Crystal record: Mg4SSe2Te (C2)

Mg4SSe2Te was built from Mg4SSe2Te (P-4m2; itself a constructed crystal) by rearranging the S and Te atoms into a pattern of space group C2.

How was it computed?
Structure relaxed by HSE06 in the program VASP. Relaxed separately: r2SCAN (VASP).

Computing times, on virtual CPUs of a shared Intel Xeon server
Method | k-points | One run
HSE06 (VASP) | 3×3×2 | 13 min on 16 CPUs
r2SCAN (VASP) | 4×4×2 | 4.2 min on 8 CPUs
SCAN (VASP) | 4×4×2 | 7.9 min on 2 CPUs
HLE17 (VASP) | 4×4×2 | 7.8 min on 2 CPUs
DD-r2SCANH (VASP) | 2×2×1 | 4.5 min on 2 CPUs
One run is the wall time to compute the 24-atom cell from scratch, at fixed geometry with those k-points, plus any analysis of its bands, orbitals and charges, which differs between methods. One run of DD-r2SCANH (VASP) leaves out the run for its permittivity. Semilocal runs correct the energies, forces and stresses of HSE06 (VASP) for a coarse k-mesh, and a single run's time leaves them out.

Spin-orbit coupling is left out of the properties listed below, though the crystal holds Te. The formation energy's elemental references include the S8 molecule. The HSE06 k-mesh is coarse, which can put its gap about 0.05 eV off.

Where are the atoms?
The crystal is monoclinic, C2 (No. 5), with a = 6.009 Å, b = 17.942 Å, c = 11.990 Å, β = 90.0°. Its sites are Mg 4c (0.268, 0.4245, 0.1232), 4c (0.253, 0.0829, 0.1132), 4c (0.227, 0.7416, 0.1265), 4c (0.268, 0.4247, 0.6296), 4c (0.231, 0.0759, 0.6264), 4c (0.244, 0.2505, 0.3563); S 2b (0, 0.9993, 1/2), 2a (0, 0.0039, 0), 2a (0, 0.6629, 0); Te 2b (0, 0.6658, 1/2), 2b (0, 0.3370, 1/2), 2a (0, 0.3314, 0); Se 4c (0.499, 0.0027, 0.2448), 4c (0.002, 0.1608, 0.7580), 4c (0.002, 0.8363, 0.2443).

What is known of its stability?
At 0 K, the machine-learned potential SevenNet-l3i5 finds no imaginary vibration in a supercell of 48 atoms. In HSE06 another ordering, of space group C222, lies 2 meV/atom lower.

What does the calculation predict?
Property | Method and value
Band gap (eV) | HSE06 gives 3.25, r2SCAN gives 2.95
Formation energy (eV/atom) | HSE06 gives −1.332, r2SCAN gives −1.391
Volume per atom (Å³) | HSE06 gives 26.93, r2SCAN gives 26.89

In HSE06 the gap is nearly direct in this ordered cell; the conduction edge is mainly Se s and Mg s.